Relaxed structures from a DFT study of interstitial H in ZnTe (F-43m)

They can include metastable forms and reference structures, such as a clean host or a free molecule. Learned potentials proposed many of the starting structures, and made any amorphous part.

The perfect supercell (128 Te and 128 Zn atoms), relaxed in DD-r2SCAN (12.7% exact exchange):
256
Lattice="-12.2225 12.2225 12.2225 12.2225 -12.2225 12.2225 12.2225 12.2225 -12.2225" pbc="T T T"
Zn 12.222 9.167 -9.167
Zn 9.166 12.223 -9.167
Te 7.639 7.639 -7.639
Te 13.75 7.639 -7.639
Te 10.694 10.695 -7.639
Te 7.639 13.75 -7.639
Zn 6.111 6.111 -6.111
Zn 12.222 6.111 -6.111
Zn 9.166 9.167 -6.111
Zn 6.111 12.223 -6.111
Te 7.639 4.583 -4.583
Te 13.75 4.583 -4.583
Te 4.583 7.639 -4.583
Te 10.694 7.639 -4.583
Te 7.639 10.695 -4.583
Te 4.583 13.75 -4.583
Zn 6.111 3.056 -3.055
Zn 12.222 3.056 -3.055
Zn 18.333 3.056 -3.055
Zn 3.055 6.111 -3.055
Zn 9.166 6.111 -3.055
Zn 15.278 6.111 -3.055
Zn 6.111 9.167 -3.055
Zn 12.222 9.167 -3.055
Zn 3.055 12.223 -3.055
Zn 9.166 12.223 -3.055
Zn 6.111 15.278 -3.055
Zn 3.055 18.334 -3.055
Te 1.527 1.528 -1.528
Te 7.638 1.528 -1.528
Te 13.75 1.528 -1.528
Te 19.861 1.528 -1.528
Te 4.583 4.583 -1.528
Te 10.694 4.583 -1.528
Te 16.805 4.583 -1.528
Te 1.527 7.639 -1.528
Te 7.639 7.639 -1.528
Te 13.75 7.639 -1.528
Te 4.583 10.695 -1.528
Te 10.694 10.695 -1.528
Te 1.527 13.75 -1.528
Te 7.639 13.75 -1.528
Te 4.583 16.806 -1.528
Te 1.527 19.862 -1.528
Zn -0.001 0 0
Zn 6.111 0 0
Zn 12.222 0 0
Zn 18.333 0 0
Zn 3.055 3.056 0
Zn 9.166 3.056 0
Zn 15.278 3.056 0
Zn -0.001 6.111 0
Zn 6.111 6.111 0
Zn 12.222 6.111 0
Zn 3.055 9.167 0
Zn 9.166 9.167 0
Zn -0.001 12.222 0
Zn 6.111 12.223 0
Zn 3.055 15.278 0
Zn -0.001 18.334 0
Te 1.527 -1.528 1.528
Te 7.638 -1.528 1.528
Te 13.75 -1.528 1.528
Te 19.861 -1.528 1.528
Te -1.528 1.528 1.528
Te 4.583 1.528 1.528
Te 10.694 1.528 1.528
Te 16.805 1.528 1.528
Te 1.527 4.583 1.528
Te 7.639 4.583 1.528
Te 13.75 4.583 1.528
Te -1.528 7.639 1.528
Te 4.583 7.639 1.528
Te 10.694 7.639 1.528
Te 1.527 10.695 1.528
Te 7.639 10.695 1.528
Te -1.528 13.75 1.528
Te 4.583 13.75 1.528
Te 1.527 16.806 1.528
Te -1.528 19.862 1.528
Zn 6.111 -3.056 3.056
Zn 12.222 -3.056 3.056
Zn 18.333 -3.056 3.056
Zn 3.055 0 3.056
Zn 9.166 0 3.056
Zn 15.278 0 3.056
Zn -0.001 3.056 3.056
Zn 6.111 3.056 3.056
Zn 12.222 3.056 3.056
Zn 18.333 3.056 3.056
Zn -3.056 6.111 3.056
Zn 3.055 6.111 3.056
Zn 9.166 6.111 3.056
Zn 15.278 6.111 3.056
Zn -0.001 9.167 3.056
Zn 6.111 9.167 3.056
Zn 12.222 9.167 3.056
Zn -3.056 12.222 3.056
Zn 3.055 12.222 3.056
Zn 9.166 12.222 3.056
Zn -0.001 15.278 3.056
Zn 6.111 15.278 3.056
Zn -3.056 18.334 3.056
Zn 3.055 18.334 3.056
Te 7.638 -4.583 4.584
Te 13.75 -4.583 4.584
Te 4.583 -1.528 4.584
Te 10.694 -1.528 4.584
Te 16.805 -1.528 4.584
Te 1.527 1.528 4.584
Te 7.638 1.528 4.584
Te 13.75 1.528 4.584
Te -1.528 4.583 4.584
Te 4.583 4.583 4.584
Te 10.694 4.583 4.584
Te 16.805 4.583 4.584
Te -4.584 7.639 4.584
Te 1.527 7.639 4.584
Te 7.639 7.639 4.584
Te 13.75 7.639 4.584
Te -1.528 10.695 4.584
Te 4.583 10.695 4.584
Te 10.694 10.695 4.584
Te -4.584 13.75 4.584
Te 1.527 13.75 4.584
Te 7.639 13.75 4.584
Te -1.528 16.806 4.584
Te 4.583 16.806 4.584
Zn 6.111 -6.111 6.112
Zn 12.222 -6.111 6.112
Zn 3.055 -3.056 6.112
Zn 9.166 -3.056 6.112
Zn 15.278 -3.056 6.112
Zn -0.001 0 6.112
Zn 6.111 0 6.112
Zn 12.222 0 6.112
Zn -3.056 3.056 6.111
Zn 3.055 3.056 6.112
Zn 9.166 3.056 6.111
Zn 15.278 3.056 6.112
Zn -6.112 6.111 6.111
Zn -0.001 6.111 6.111
Zn 6.111 6.111 6.111
Zn 12.222 6.111 6.112
Zn -3.056 9.167 6.111
Zn 3.055 9.167 6.111
Zn 9.166 9.167 6.112
Zn -6.112 12.222 6.111
Zn -0.001 12.222 6.111
Zn 6.111 12.222 6.112
Zn -3.056 15.278 6.111
Zn 3.055 15.278 6.112
Te 7.639 -7.639 7.639
Te 13.75 -7.639 7.639
Te 4.583 -4.583 7.639
Te 10.694 -4.583 7.639
Te 1.527 -1.528 7.639
Te 7.638 -1.528 7.639
Te 13.75 -1.528 7.639
Te -1.528 1.528 7.639
Te 4.583 1.528 7.639
Te 10.694 1.528 7.639
Te -4.584 4.583 7.639
Te 1.527 4.584 7.639
Te 7.638 4.583 7.639
Te 13.75 4.583 7.639
Te -7.64 7.639 7.639
Te -1.528 7.639 7.639
Te 4.583 7.639 7.639
Te 10.694 7.639 7.639
Te -4.584 10.695 7.639
Te 1.527 10.695 7.639
Te 7.639 10.695 7.639
Te -7.64 13.75 7.639
Te -1.528 13.75 7.639
Te 4.583 13.75 7.639
Zn 12.222 -9.167 9.167
Zn 9.166 -6.111 9.167
Zn 6.111 -3.056 9.167
Zn 12.222 -3.056 9.167
Zn 3.055 0 9.167
Zn 9.166 0 9.167
Zn -0.001 3.056 9.167
Zn 6.111 3.056 9.167
Zn 12.222 3.056 9.167
Zn -3.056 6.111 9.167
Zn 3.055 6.111 9.167
Zn 9.166 6.111 9.167
Zn -6.112 9.167 9.167
Zn -0.001 9.167 9.167
Zn 6.111 9.167 9.167
Zn 12.222 9.167 9.167
Zn -9.167 12.222 9.167
Zn -3.056 12.222 9.167
Zn 3.055 12.222 9.167
Zn 9.166 12.222 9.167
Te 10.694 -7.639 10.695
Te 7.638 -4.583 10.695
Te 4.583 -1.528 10.695
Te 10.694 -1.528 10.695
Te 1.527 1.528 10.695
Te 7.638 1.528 10.695
Te -1.528 4.583 10.695
Te 4.583 4.583 10.695
Te 10.694 4.583 10.695
Te -4.584 7.639 10.695
Te 1.527 7.639 10.695
Te 7.639 7.639 10.695
Te -7.64 10.695 10.695
Te -1.528 10.695 10.695
Te 4.583 10.695 10.695
Te 10.694 10.695 10.695
Zn 9.166 -9.167 12.223
Zn 6.111 -6.111 12.223
Zn 3.055 -3.056 12.223
Zn 9.166 -3.056 12.223
Zn -0.001 0 12.223
Zn 6.111 0 12.223
Zn -3.056 3.056 12.223
Zn 3.055 3.056 12.223
Zn 9.166 3.056 12.223
Zn -6.112 6.111 12.223
Zn -0.001 6.111 12.223
Zn 6.111 6.111 12.223
Zn -9.167 9.167 12.223
Zn -3.056 9.167 12.223
Zn 3.055 9.167 12.223
Zn 9.166 9.167 12.223
Te 7.639 -7.639 13.75
Te 4.583 -4.584 13.75
Te 1.527 -1.528 13.751
Te 7.638 -1.528 13.751
Te -1.528 1.528 13.751
Te 4.583 1.528 13.751
Te -4.584 4.583 13.751
Te 1.527 4.583 13.751
Te 7.639 4.583 13.751
Te -7.64 7.639 13.751
Te -1.528 7.639 13.751
Te 4.583 7.639 13.751
Zn 6.111 -3.056 15.278
Zn 3.055 0 15.278
Zn -0.001 3.056 15.278
Zn 6.111 3.056 15.278
Zn -3.056 6.111 15.278
Zn 3.055 6.111 15.278
Te 4.583 -1.528 16.806
Te 1.527 1.528 16.806
Te -1.528 4.583 16.806
Te 4.583 4.583 16.806
Zn 3.055 -3.056 18.334
Zn -0.001 0 18.334
Zn -3.056 3.056 18.334
Zn 3.055 3.056 18.334
Te 1.527 -1.528 19.862
Te -1.528 1.528 19.862

A periodic cell (1 H, 128 Te and 128 Zn atoms, charge +1), relaxed in DD-r2SCAN (12.7% exact exchange):
257
Lattice="-12.2225 12.2225 12.2225 12.2225 -12.2225 12.2225 12.2225 12.2225 -12.2225" pbc="T T T"
Zn 12.136 9.052 -9.052
Te 7.635 7.637 -7.637
Te 13.767 7.599 -7.599
Te 10.685 10.701 -7.627
Te 7.637 13.751 -7.637
Zn 6.106 6.107 -6.107
Zn 12.208 6.079 -6.079
Zn 9.151 9.158 -6.097
Zn 6.106 12.22 -6.108
Te 7.637 4.582 -4.581
Te 13.752 4.57 -4.57
Te 4.584 7.641 -4.583
Te 10.691 7.637 -4.579
Te 7.635 10.696 -4.58
Te 4.582 13.75 -4.584
Zn 6.114 3.054 -3.054
Zn 18.323 3.062 -3.062
Zn 3.056 6.12 -3.055
Zn 6.108 9.166 -3.052
Zn 3.056 12.221 -3.056
Zn 9.166 12.22 -3.052
Zn 6.114 15.273 -3.06
Zn 12.218 3.046 -3.046
Zn 9.162 6.108 -3.05
Zn 15.274 6.109 -3.049
Zn 12.218 9.163 -3.047
Te 7.641 1.528 -1.527
Te 13.749 1.524 -1.524
Te 19.853 1.531 -1.531
Te 4.584 4.585 -1.529
Te 10.693 4.583 -1.526
Te 16.803 4.583 -1.525
Te 1.529 7.644 -1.529
Te 7.638 7.64 -1.527
Te 13.749 7.639 -1.526
Te 4.582 10.696 -1.527
Te 10.694 10.694 -1.526
Te 1.528 13.749 -1.528
Te 7.639 13.749 -1.529
Te 4.585 16.801 -1.531
Zn 6.132 -0.003 0.003
Zn 12.221 -0.002 0.002
Zn 18.314 0.008 -0.007
Zn 3.062 3.094 0.026
Zn 9.17 3.056 0.003
Zn 15.272 3.057 0.001
Zn 6.113 6.116 0.003
Zn 12.22 6.111 0.001
Zn 3.056 9.171 0.002
Zn 9.166 9.167 0.001
Zn 0.001 12.223 0.002
Zn 6.111 12.221 -0.001
Zn 3.059 15.27 -0.004
Zn 0.002 18.313 0.003
H 0.793 -0.793 0.793
Te 7.647 -1.529 1.529
Te 13.749 -1.527 1.528
Te 19.837 -1.528 1.528
Te 4.595 1.537 1.522
Te 10.695 1.528 1.529
Te 16.801 1.529 1.529
Te 1.527 4.608 1.528
Te 7.642 4.587 1.527
Te 13.748 4.584 1.528
Te -1.53 7.644 1.529
Te 4.585 7.643 1.527
Te 10.694 7.64 1.527
Te 1.527 10.695 1.528
Te 7.638 10.695 1.526
Te -1.529 13.749 1.529
Te 4.583 13.749 1.527
Te 1.528 16.797 1.529
Te 1.756 -1.757 1.757
Zn 6.141 -3.06 3.06
Zn 12.222 -3.053 3.053
Zn 18.316 -3.066 3.066
Zn 9.174 0.004 3.06
Zn 15.273 -0.001 3.057
Zn 21.351 -0.026 3.063
Zn 0.025 3.094 3.063
Zn 6.125 3.071 3.065
Zn 12.223 3.056 3.056
Zn 18.325 3.055 3.057
Zn -3.055 6.12 3.057
Zn 3.065 6.129 3.066
Zn 9.17 6.114 3.056
Zn 15.277 6.109 3.052
Zn 0.001 9.171 3.057
Zn 6.113 9.17 3.055
Zn 12.223 9.166 3.052
Zn -3.057 12.221 3.056
Zn 3.052 12.223 3.053
Zn 9.165 12.222 3.051
Zn -0.005 15.27 3.06
Zn 6.113 15.272 3.052
Zn 3.06 18.303 3.06
Zn 3.17 0.086 3.171
Te 7.649 -4.59 4.59
Te 13.751 -4.577 4.578
Te 4.623 -1.545 4.624
Te 10.696 -1.527 4.584
Te 16.802 -1.527 4.586
Te 1.521 1.537 4.596
Te 7.643 1.531 4.586
Te 13.749 1.528 4.583
Te -1.53 4.585 4.585
Te 4.585 4.587 4.585
Te 10.695 4.584 4.583
Te 16.804 4.584 4.584
Te -4.584 7.641 4.585
Te 1.526 7.643 4.586
Te 7.638 7.638 4.582
Te 13.749 7.637 4.58
Te -1.528 10.696 4.583
Te 4.577 10.693 4.578
Te 10.693 10.693 4.579
Te -4.585 13.75 4.583
Te 1.526 13.749 4.584
Te 7.639 13.748 4.581
Te -1.531 16.801 4.586
Te 4.589 16.796 4.59
Zn 6.112 -6.112 6.113
Zn 12.217 -6.097 6.097
Zn 3.06 -3.06 6.142
Zn 9.173 -3.052 6.114
Zn 15.274 -3.055 6.114
Zn 0.002 -0.003 6.133
Zn 6.143 0.014 6.143
Zn 12.223 0.002 6.112
Zn -3.054 3.054 6.115
Zn 3.064 3.071 6.126
Zn 9.172 3.06 6.115
Zn 15.278 3.052 6.109
Zn -6.108 6.107 6.107
Zn 0.002 6.116 6.114
Zn 6.115 6.116 6.115
Zn 12.225 6.109 6.107
Zn -3.052 9.167 6.109
Zn 3.055 9.17 6.114
Zn 9.167 9.166 6.103
Zn -6.109 12.22 6.107
Zn -0.002 12.221 6.112
Zn 6.096 12.227 6.097
Zn -3.061 15.273 6.115
Zn 3.051 15.272 6.114
Te 7.638 -7.639 7.639
Te 13.758 -7.618 7.618
Te 4.589 -4.59 7.65
Te 10.697 -4.581 7.64
Te 1.528 -1.529 7.648
Te 13.75 -1.526 7.639
Te -1.528 1.528 7.642
Te 4.585 1.531 7.644
Te 10.696 1.529 7.64
Te -4.582 4.582 7.637
Te 1.526 4.587 7.643
Te 7.64 4.585 7.641
Te 13.749 4.58 7.636
Te -7.638 7.637 7.636
Te -1.528 7.64 7.638
Te 4.581 7.638 7.639
Te 10.693 7.638 7.637
Te -4.581 10.696 7.636
Te 1.526 10.695 7.639
Te 7.618 10.686 7.618
Te -1.529 13.749 7.64
Te 4.58 13.748 7.64
Te -7.638 13.751 7.637
Te 7.652 -1.53 7.653
Zn 12.21 -9.118 9.118
Zn 12.248 9.16 9.129
Zn 9.117 12.234 9.118
Zn 9.159 -6.101 9.16
Zn 6.113 -3.052 9.174
Zn 12.222 -3.05 9.166
Zn 3.059 0.004 9.175
Zn 9.176 0.004 9.176
Zn 0.002 3.056 9.171
Zn 6.114 3.06 9.173
Zn 12.225 3.052 9.166
Zn -3.051 6.108 9.163
Zn 3.055 6.114 9.171
Zn 9.168 6.108 9.169
Zn 15.287 6.097 9.152
Zn -6.097 9.158 9.152
Zn 0.001 9.167 9.167
Zn 6.102 9.166 9.168
Zn -3.052 12.22 9.167
Zn 3.05 12.222 9.166
Te 13.781 -10.646 10.646
Te 10.645 10.663 10.646
Te 10.69 -7.631 10.691
Te 7.639 -4.581 10.698
Te 4.583 -1.527 10.697
Te 10.698 -1.527 10.699
Te 1.528 1.528 10.696
Te 7.639 1.529 10.696
Te -1.527 4.583 10.694
Te 4.582 4.584 10.696
Te 10.695 4.581 10.695
Te -4.579 7.637 10.692
Te 1.526 7.64 10.695
Te 7.637 7.637 10.694
Te 13.744 7.627 10.685
Te -7.628 10.701 10.685
Te -1.527 10.694 10.695
Te 4.578 10.693 10.693
Zn 11.827 -11.827 11.827
Zn -9.052 9.052 12.137
Zn 9.117 -9.118 12.211
Zn 6.096 -6.097 12.218
Zn 12.214 -6.092 12.215
Zn 3.052 -3.053 12.222
Zn 9.165 -3.05 12.223
Zn 0.001 -0.002 12.222
Zn 6.111 0.002 12.224
Zn -3.047 3.046 12.218
Zn 3.055 3.056 12.224
Zn 9.166 3.052 12.225
Zn -6.08 6.079 12.209
Zn 0.001 6.111 12.221
Zn 6.106 6.109 12.226
Zn -3.048 9.163 12.219
Zn 3.051 9.166 12.224
Zn 9.128 9.16 12.249
Te 4.582 1.528 13.75
Te 1.527 4.584 13.749
Te 7.635 4.58 13.749
Te -1.527 7.639 13.75
Te 4.579 7.637 13.75
Te 10.685 7.627 13.744
Te 10.645 -10.646 13.782
Te 7.618 -7.618 13.759
Te 4.577 -4.577 13.752
Te 1.527 -1.527 13.75
Te 7.638 -1.526 13.75
Te -1.524 1.524 13.75
Te -4.57 4.57 13.753
Te -7.6 7.599 13.767
Zn 6.113 -3.055 15.275
Zn 3.056 -0.001 15.274
Zn 0 3.057 15.273
Zn 6.108 3.052 15.279
Zn -3.05 6.109 15.275
Zn 3.052 6.109 15.278
Zn 9.151 6.097 15.287
Te 4.585 -1.527 16.802
Te 1.529 1.529 16.801
Te -1.526 4.583 16.804
Te 4.584 4.584 16.804
Zn 3.066 -3.066 18.316
Zn -0.008 0.008 18.315
Zn -3.063 3.063 18.324
Zn 3.056 3.055 18.325
Te 1.528 -1.528 19.838
Te -1.532 1.531 19.854
Zn 3.062 -0.026 21.351

A periodic cell (1 H, 128 Te and 128 Zn atoms, charge -1), relaxed in DD-r2SCAN (12.7% exact exchange):
257
Lattice="-12.2225 12.2225 12.2225 12.2225 -12.2225 12.2225 12.2225 12.2225 -12.2225" pbc="T T T"
Zn 12.231 9.161 -9.159
Zn 9.168 12.221 -9.162
Te 10.698 10.694 -7.638
Te 7.641 13.749 -7.636
Zn 12.231 6.117 -6.109
Zn 9.167 9.162 -6.119
Zn 15.273 9.162 -6.106
Zn 6.11 12.222 -6.109
Zn 9.164 15.277 -6.096
Te 7.64 4.585 -4.585
Te 13.753 4.585 -4.587
Te 10.695 7.641 -4.584
Te 16.807 7.633 -4.592
Te 7.639 10.684 -4.595
Zn 6.115 3.058 -3.053
Zn 12.229 3.062 -3.063
Zn 9.169 6.114 -3.056
Zn 15.276 6.117 -3.064
Zn 6.111 9.147 -3.076
Zn 12.219 9.173 -3.052
Zn 9.182 12.218 -3.08
Zn 6.101 15.3 -3.08
Zn 3.058 18.336 -3.052
Te 4.546 10.637 -1.565
Te 7.577 13.696 -1.608
Te 1.532 1.529 -1.522
Te 7.64 1.529 -1.526
Te 13.75 1.531 -1.529
Te 4.583 4.585 -1.527
Te 10.696 4.584 -1.529
Te 16.806 4.585 -1.534
Te 7.641 7.64 -1.529
Te 13.751 7.641 -1.528
Te 10.692 10.696 -1.525
Te 4.583 16.815 -1.527
Te 1.528 19.864 -1.523
Zn 6.056 12.184 -0.054
Zn 6.112 -0.001 0.002
Zn 3.057 3.058 0.005
Zn 9.167 3.059 0
Zn 15.281 3.059 -0.006
Zn 21.383 3.053 -0.002
Zn 6.11 6.117 0
Zn 12.222 6.114 -0.002
Zn 18.334 6.108 -0.005
Zn 3.035 9.147 0
Zn 9.154 9.179 0.013
Zn 0.001 12.222 0
Zn 3.03 15.3 -0.009
Zn 0.007 18.333 0.011
Zn 8.654 14.804 0.512
Te 1.518 -1.516 1.532
Te 7.638 -1.527 1.528
Te 13.759 -1.516 1.524
Te 19.861 -1.526 1.528
Te -1.532 1.532 1.531
Te 4.584 1.529 1.53
Te 10.693 1.529 1.526
Te 16.809 1.532 1.526
Te 1.525 4.585 1.53
Te 7.638 4.587 1.528
Te 13.752 4.585 1.526
Te 4.582 7.64 1.53
Te 10.695 7.64 1.526
Te 1.516 10.684 1.529
Te 7.638 10.713 1.528
Te -1.525 13.749 1.531
Te 4.503 13.696 1.467
H 7.639 13.863 1.528
Te 1.533 16.822 1.542
Te -1.527 19.865 1.53
Te 4.551 19.881 1.543
Zn 6.624 14.803 2.543
Zn 12.23 -3.045 3.045
Zn 6.123 9.179 3.043
Zn 18.332 -3.056 3.053
Zn 3.055 0.002 3.061
Zn 9.164 -0.001 3.054
Zn 15.282 0.006 3.053
Zn -0.003 3.059 3.062
Zn 6.11 3.06 3.057
Zn 12.22 3.058 3.051
Zn 18.339 3.053 3.058
Zn -3.058 6.107 3.061
Zn 3.055 6.114 3.058
Zn 9.167 6.117 3.057
Zn 15.29 6.101 3.057
Zn 12.242 9.147 3.056
Zn -0.008 9.162 3.057
Zn -3.052 12.221 3.058
Zn 3.031 12.219 3.072
Zn 9.22 12.184 3.11
Zn 0.014 15.277 3.054
Zn -3.051 18.33 3.055
Zn 3.115 18.28 3.13
Te 4.674 16.705 4.492
Te 7.623 -4.564 4.615
Te 13.749 -4.581 4.579
Te 4.58 -1.526 4.587
Te 10.691 -1.528 4.581
Te 16.805 -1.527 4.582
Te 1.527 1.531 4.585
Te 7.637 1.529 4.582
Te 13.745 1.529 4.578
Te -1.53 4.585 4.59
Te 4.581 4.584 4.586
Te 10.693 4.585 4.583
Te 16.814 4.58 4.588
Te -4.582 7.642 4.585
Te 1.526 7.641 4.584
Te 7.636 7.64 4.585
Te 13.765 7.625 4.587
Te 10.731 10.637 4.621
Te -1.528 10.694 4.588
Te 4.585 10.696 4.582
Te -4.582 13.755 4.58
Te 1.532 13.764 4.599
Te -1.522 16.807 4.583
Te 1.536 19.856 4.582
Te 7.7 13.696 4.664
Zn 12.219 -6.109 6.109
Zn 15.274 -3.058 6.106
Zn 9.155 -3.045 6.12
Zn -0.004 0.008 6.118
Zn 6.105 0.002 6.111
Zn 12.215 -0.001 6.104
Zn 3.048 3.062 6.119
Zn 9.161 3.058 6.11
Zn 15.272 3.054 6.106
Zn -6.101 6.11 6.119
Zn 0.001 6.117 6.121
Zn 6.108 6.114 6.112
Zn 12.224 6.108 6.114
Zn 9.166 9.147 6.132
Zn -3.048 9.161 6.121
Zn 3.058 9.173 6.109
Zn -6.109 12.228 6.107
Zn 0.006 12.231 6.108
Zn 6.094 12.219 6.136
Zn -3.05 15.282 6.109
Zn 3.105 15.357 6.062
Zn 6.037 18.28 6.051
Te 7.625 -7.623 7.634
Te 13.749 -7.639 7.638
Te 10.69 -4.581 7.638
Te 16.802 -4.598 7.624
Te 1.526 -1.525 7.641
Te 7.634 -1.516 7.648
Te 13.741 -1.531 7.63
Te -1.513 1.542 7.644
Te 4.582 1.531 7.64
Te 10.688 1.529 7.635
Te 16.794 1.527 7.63
Te -4.57 4.6 7.645
Te 1.524 4.585 7.643
Te 7.636 4.585 7.642
Te 13.751 4.583 7.64
Te -7.635 7.642 7.64
Te -1.53 7.633 7.648
Te 4.582 7.641 7.64
Te -4.58 10.706 7.631
Te 1.528 10.698 7.638
Te -7.634 13.752 7.644
Te -1.527 13.754 7.639
Te 4.568 13.764 7.635
Te 10.698 7.624 7.655
Te 7.638 10.684 7.651
Zn 12.227 -9.168 9.173
Zn 9.155 -6.112 9.16
Zn 15.275 -6.114 9.165
Zn 6.103 -3.062 9.158
Zn 12.216 -3.058 9.164
Zn 3.048 0.009 9.171
Zn 9.163 0.006 9.172
Zn 15.27 -0.006 9.16
Zn -0.05 3.135 9.217
Zn 6.105 3.059 9.17
Zn 12.217 3.054 9.162
Zn -2.983 6.058 9.228
Zn 3.046 6.117 9.165
Zn 9.167 6.101 9.179
Zn -6.101 9.178 9.159
Zn 0.004 9.162 9.163
Zn 6.11 9.162 9.175
Zn 12.225 9.165 9.173
Zn -9.16 12.222 9.175
Zn -3.051 12.225 9.168
Zn 3.058 12.231 9.16
Zn 9.167 12.222 9.166
Zn 6.113 15.277 9.153
Te 10.686 -7.643 10.691
Te 7.637 -4.58 10.694
Te 13.734 -4.598 10.691
Te 4.582 -1.528 10.691
Te 10.692 -1.527 10.695
Te 1.522 1.542 10.68
Te 7.636 1.532 10.699
Te 13.741 1.527 10.683
Te 4.577 4.585 10.696
Te 10.698 4.58 10.703
Te 1.518 7.633 10.697
Te 7.639 7.634 10.702
Te -4.569 7.658 10.664
Te -7.637 10.694 10.698
Te -1.525 10.697 10.692
Te 4.579 10.694 10.694
Te 10.694 10.696 10.697
Te 7.635 13.749 10.692
Te -1.62 4.482 10.787
Zn -0.061 6.058 12.149
Zn 12.217 -12.217 12.226
Zn 12.21 -6.121 12.222
Zn 3.062 -3.061 12.222
Zn 9.164 -3.056 12.222
Zn 0.023 -0.004 12.207
Zn 6.106 -0.002 12.221
Zn 3.04 3.054 12.225
Zn 9.169 3.053 12.228
Zn 6.105 6.108 12.224
Zn -6.145 6.192 12.19
Zn -9.176 9.178 12.234
Zn -3.057 9.163 12.223
Zn 3.046 9.161 12.215
Zn 9.167 9.167 12.225
Zn -0.001 12.225 12.218
Zn 6.109 12.221 12.219
Te 1.539 -1.539 13.75
Te 4.58 1.527 13.748
Te 1.521 4.6 13.737
Te 4.582 7.642 13.749
Te -1.497 7.658 13.736
Te 7.638 -7.64 13.751
Te 4.59 -4.588 13.751
Te 10.687 -4.588 13.75
Te 7.638 -1.526 13.751
Te -1.448 1.474 13.812
Te 7.638 4.583 13.751
Te -4.584 4.795 13.75
Zn 6.113 -3.056 15.279
Zn 3.053 0 15.279
Zn 0.024 3.077 15.288
Zn 6.108 3.053 15.273
Zn 3.047 6.11 15.268
Zn -3.023 6.192 15.312
Zn -6.112 9.163 15.278
Te 4.584 -1.527 16.807
Te 1.536 1.527 16.818
Te -1.529 4.593 16.806
Te 4.578 4.58 16.798
Te 7.638 7.634 16.799
Zn 3.06 -3.058 18.337
Zn 0.006 -0.006 18.341
Zn 3.06 3.054 18.34
Zn 6.11 6.101 18.322
Zn -3.047 3.077 18.359
Te 1.536 -1.53 19.871
Te -1.517 1.527 19.871
